Relaxed crystal structures

Lu2Y2Pu (R-3m), relaxed in PBE:
{"group": "R-3m", "cell": {"a": 3.526, "c": 41.999}, "sites": [["Pu", "3a", 0, 0, 0], ["Lu", "6c", 0, 0, 0.2685], ["Y", "6c", 0, 0, 0.1318]]}

La2PuCu2 (P4/mbm), relaxed in PBE:
{"group": "P4/mbm", "cell": {"a": 8.106, "c": 3.902}, "sites": [["Pu", "2a", 0, 0, 0], ["La", "4h", 0.1759, 0.6759, 0.5], ["Cu", "4g", 0.3851, 0.8851, 0]]}

Th2PuAl2 (P4/mbm), relaxed in PBE:
{"group": "P4/mbm", "cell": {"a": 7.842, "c": 4.407}, "sites": [["Pu", "2a", 0, 0, 0], ["Th", "4h", 0.1769, 0.6769, 0.5], ["Al", "4g", 0.3817, 0.8817, 0]]}

PuZn2Al2 (I4/mmm), relaxed in PBE:
{"group": "I4/mmm", "cell": {"a": 4.189, "c": 10.811}, "sites": [["Pu", "2a", 0, 0, 0], ["Al", "4d", 0, 0.5, 0.25], ["Zn", "4e", 0, 0, 0.3885]]}

PuGa2Al2 (I4/mmm), relaxed in PBE:
{"group": "I4/mmm", "cell": {"a": 4.171, "c": 11.117}, "sites": [["Pu", "2a", 0, 0, 0], ["Al", "4d", 0, 0.5, 0.25], ["Ga", "4e", 0, 0, 0.3895]]}
